Relaxed structures: LaBiAl2O6

In LaBiAl2O6, every Al atom was replaced by Sc, Ga or In. Each began in the structure of LaBiAl2O6, and the atoms and the lattice relaxed within its symmetry.

LaBiAl2O6 (Imm2), relaxed in optB88-vdW (SIESTA):
{"group": "Imm2", "cell": {"a": 5.404, "b": 7.622, "c": 5.439}, "sites": [["Al", "4d", 0, 0.2496, 0.5033], ["Bi", "2b", 0, 0.5, 0.989], ["La", "2a", 0, 0, 0.0031], ["O", "2a", 0, 0, 0.5545], ["O", "2b", 0, 0.5, 0.4508], ["O", "8e", 0.2466, 0.2788, 0.7585]]}

LaBiSc2O6 (Imm2), relaxed in PBEsol (our DFT code):
{"group": "Imm2", "cell": {"a": 5.663, "b": 8.047, "c": 5.721}, "sites": [["Bi", "2b", 0, 0.5, 0.0421], ["La", "2a", 0, 0, 0.9909], ["O", "2a", 0, 0, 0.3904], ["O", "2b", 0, 0.5, 0.6065], ["O", "8e", 0.2452, 0.315, 0.2457], ["Sc", "4d", 0, 0.2494, 0.5036]]}

LaBiSc2O6 (Imm2), relaxed in optB88-vdW (SIESTA):
{"group": "Imm2", "cell": {"a": 5.73, "b": 8.149, "c": 5.775}, "sites": [["Bi", "2a", 0, 0, 0.9668], ["La", "2b", 0, 0.5, 0.0094], ["O", "2a", 0, 0, 0.3945], ["O", "2b", 0, 0.5, 0.6047], ["O", "8e", 0.2469, 0.1885, 0.7526], ["Sc", "4d", 0, 0.2508, 0.4972]]}

LaBiGa2O6 (Imm2), relaxed in PBEsol (our DFT code):
{"group": "Imm2", "cell": {"a": 5.464, "b": 7.706, "c": 5.551}, "sites": [["Bi", "2b", 0, 0.5, 0.9715], ["Ga", "4d", 0, 0.2494, 0.5018], ["La", "2a", 0, 0, 0.0055], ["O", "2a", 0, 0, 0.5862], ["O", "2b", 0, 0.5, 0.4252], ["O", "8e", 0.2441, 0.2988, 0.7615]]}

LaBiGa2O6 (Imm2), relaxed in optB88-vdW (SIESTA):
{"group": "Imm2", "cell": {"a": 5.544, "b": 7.851, "c": 5.63}, "sites": [["Bi", "2b", 0, 0.5, 0.0273], ["Ga", "4d", 0, 0.2494, 0.5034], ["La", "2a", 0, 0, 0.9989], ["O", "2a", 0, 0, 0.4199], ["O", "2b", 0, 0.5, 0.5834], ["O", "8e", 0.2454, 0.2983, 0.2459]]}

LaBiIn2O6 (Imm2), unstable to distortion according to a learned potential, relaxed in PBEsol (our DFT code):
{"group": "Imm2", "cell": {"a": 5.773, "b": 8.327, "c": 5.8}, "sites": [["Bi", "2a", 0, 0, 0.9554], ["In", "4d", 0, 0.2509, 0.4964], ["La", "2b", 0, 0.5, 0.0148], ["O", "2a", 0, 0, 0.3798], ["O", "2b", 0, 0.5, 0.6228], ["O", "8e", 0.244, 0.1749, 0.7537]]}

LaBiIn2O6 (Imm2), unstable to distortion according to a learned potential, relaxed in optB88-vdW (SIESTA):
{"group": "Imm2", "cell": {"a": 5.861, "b": 8.512, "c": 5.88}, "sites": [["Bi", "2a", 0, 0, 0.9611], ["In", "4d", 0, 0.2509, 0.4973], ["La", "2b", 0, 0.5, 0.0161], ["O", "2a", 0, 0, 0.3782], ["O", "2b", 0, 0.5, 0.6219], ["O", "8e", 0.2459, 0.175, 0.7521]]}

LaBiGa2O6 (Imm2), held on the lattice of LaBiAl2O6, relaxed in r2SCAN (our DFT code):
{"group": "Imm2", "cell": {"a": 5.377, "b": 7.543, "c": 5.423}, "sites": [["Bi", "2b", 0, 0.5, 0.0285], ["Ga", "4d", 0, 0.2497, 0.504], ["La", "2a", 0, 0, 0.0022], ["O", "2a", 0, 0, 0.4287], ["O", "2b", 0, 0.5, 0.5771], ["O", "8e", 0.2431, 0.2941, 0.2438]]}

LaBiGa2O6 (Imm2), held on the lattice of LaBiAl2O6, relaxed in PBEsol (our DFT code):
{"group": "Imm2", "cell": {"a": 5.341, "b": 7.515, "c": 5.383}, "sites": [["Bi", "2b", 0, 0.5, 0.0239], ["Ga", "4d", 0, 0.2498, 0.5036], ["La", "2a", 0, 0, 0.9999], ["O", "2a", 0, 0, 0.427], ["O", "2b", 0, 0.5, 0.5799], ["O", "8e", 0.2444, 0.2946, 0.2455]]}

LaBiGa2O6 (Imm2), held on the lattice of LaBiAl2O6, relaxed in optB88-vdW (SIESTA):
{"group": "Imm2", "cell": {"a": 5.404, "b": 7.621, "c": 5.439}, "sites": [["Bi", "2b", 0, 0.5, 0.019], ["Ga", "4d", 0, 0.2498, 0.5031], ["La", "2a", 0, 0, 0.9996], ["O", "2a", 0, 0, 0.4284], ["O", "2b", 0, 0.5, 0.5785], ["O", "8e", 0.2457, 0.293, 0.247]]}
